Relaxed surfaces of Ni3ZnB2 (C2/m)

Miller indices refer to the conventional cell with roughly a = 9.4 Å, b = 2.9 Å, c = 8.4 Å, beta = 101.1°. A slab's termination, or an adsorbate's site, needn't be the most stable one. Unless it was free, the lattice is the bulk crystal's, which may come from another functional.

A (001) slab with S added as an adsorbate (B24Ni36SZn12), relaxed in r2SCAN with the first 36 atoms held:
73
Lattice="-4.2807 4.7128 0 -4.2807 -4.7128 0 0 0 29.964" pbc="T T F"
Zn -4.281 -2.641 5.876
Zn -5.708 2.071 5.876
Zn -2.854 2.071 5.876
Ni -7.134 0.538 7.29
Ni -4.281 0.538 7.29
Ni -1.427 0.538 7.29
Ni -5.708 -1.64 7.556
Ni -2.854 -1.64 7.556
Ni -4.281 3.073 7.556
B -4.281 -2.943 8.168
B -5.708 1.77 8.168
B -2.854 1.77 8.168
B -4.281 -4.69 8.698
B -5.708 0.022 8.698
B -2.854 0.022 8.698
Ni -7.134 -1.318 9.61
Ni -4.281 -1.318 9.61
Ni -1.427 -1.318 9.61
Ni -7.134 1.284 9.672
Ni -4.281 1.284 9.672
Ni -1.427 1.284 9.672
B -5.708 -0.056 10.557
B -2.854 -0.056 10.557
B -4.281 4.657 10.557
B -5.708 -1.787 11.159
B -2.854 -1.787 11.159
B -4.281 2.926 11.159
Ni -4.281 -3.077 11.701
Ni -5.708 1.636 11.701
Ni -2.854 1.636 11.701
Ni -7.134 -0.528 12.007
Ni -4.281 -0.528 12.007
Ni -1.427 -0.528 12.007
Zn -5.708 -2.085 13.529
Zn -2.854 -2.085 13.529
Zn -4.281 2.628 13.529
Zn -4.281 -4.277 13.931
Zn -5.709 0.443 13.936
Zn -2.852 0.443 13.936
Ni -7.127 -1.118 15.451
Ni -4.281 -1.109 15.46
Ni -1.434 -1.118 15.451
Ni -7.156 1.435 15.765
Ni -4.281 1.431 15.761
Ni -1.406 1.435 15.765
B -4.281 -4.578 16.313
B -5.709 0.146 16.302
B -2.853 0.146 16.302
B -5.7 -1.591 16.913
B -2.861 -1.591 16.913
B -4.281 3.124 16.896
Ni -4.281 -2.932 17.848
Ni -7.125 -0.331 17.834
Ni -1.437 -0.331 17.834
Ni -5.724 1.782 17.781
Ni -2.837 1.782 17.781
Ni -4.281 -0.325 17.871
B -4.281 3.056 18.731
B -5.693 -1.666 18.786
B -2.868 -1.666 18.786
B -7.13 1.312 19.35
B -4.281 1.3 19.266
B -1.431 1.312 19.35
Ni -4.281 -4.699 19.856
Ni -5.72 0.018 19.891
Ni -2.842 0.018 19.891
Ni -5.662 2.561 20.142
Ni -2.9 2.561 20.142
Ni -4.281 -2.181 20.252
Zn -4.281 0.953 21.58
Zn -6.99 0.845 21.694
Zn -1.571 0.845 21.694
S -4.281 -2.568 22.617

A (001) slab with S added as an adsorbate (B24Ni36SZn12), relaxed in r2SCAN with the first 36 atoms held:
73
Lattice="-4.2807 4.7128 0 -4.2807 -4.7128 0 0 0 29.964" pbc="T T F"
Zn -4.281 -2.641 5.876
Zn -5.708 2.071 5.876
Zn -2.854 2.071 5.876
Ni -7.134 0.538 7.29
Ni -4.281 0.538 7.29
Ni -1.427 0.538 7.29
Ni -5.708 -1.64 7.556
Ni -2.854 -1.64 7.556
Ni -4.281 3.073 7.556
B -4.281 -2.943 8.168
B -5.708 1.77 8.168
B -2.854 1.77 8.168
B -4.281 -4.69 8.698
B -5.708 0.022 8.698
B -2.854 0.022 8.698
Ni -7.134 -1.318 9.61
Ni -4.281 -1.318 9.61
Ni -1.427 -1.318 9.61
Ni -7.134 1.284 9.672
Ni -4.281 1.284 9.672
Ni -1.427 1.284 9.672
B -5.708 -0.056 10.557
B -2.854 -0.056 10.557
B -4.281 4.657 10.557
B -5.708 -1.787 11.159
B -2.854 -1.787 11.159
B -4.281 2.926 11.159
Ni -4.281 -3.077 11.701
Ni -5.708 1.636 11.701
Ni -2.854 1.636 11.701
Ni -7.134 -0.528 12.007
Ni -4.281 -0.528 12.007
Ni -1.427 -0.528 12.007
Zn -5.708 -2.085 13.529
Zn -2.854 -2.085 13.529
Zn -4.281 2.628 13.529
Zn -4.281 -4.276 13.934
Zn -5.707 0.437 13.934
Zn -2.854 0.44 13.931
Ni -7.134 -1.114 15.453
Ni -4.274 -1.112 15.469
Ni -1.434 -1.112 15.469
Ni -7.134 1.428 15.763
Ni -4.275 1.433 15.755
Ni -1.433 1.433 15.755
B -4.29 -4.57 16.309
B -5.698 0.142 16.309
B -2.854 0.141 16.315
B -5.705 -1.592 16.905
B -2.854 -1.606 16.905
B -4.284 3.121 16.905
Ni -4.302 -2.943 17.784
Ni -7.134 -0.322 17.836
Ni -5.687 1.77 17.784
Ni -2.854 1.774 17.784
Ni -4.247 -0.345 17.897
Ni -1.46 -0.345 17.897
B -5.715 -1.67 18.759
B -2.854 -1.68 18.771
B -4.273 3.043 18.759
B -7.134 1.302 19.274
B -4.257 1.284 19.345
B -1.45 1.284 19.345
Ni -8.536 0.005 19.886
Ni -5.733 0.005 19.886
Ni -2.854 -0.029 20.036
Ni -2.854 2.568 20.139
Ni -4.306 -2.194 20.154
Ni -5.682 2.519 20.154
Zn -7.134 1.005 21.603
Zn -4.5 1.13 21.73
Zn -1.208 1.13 21.73
S -2.854 -0.202 22.431
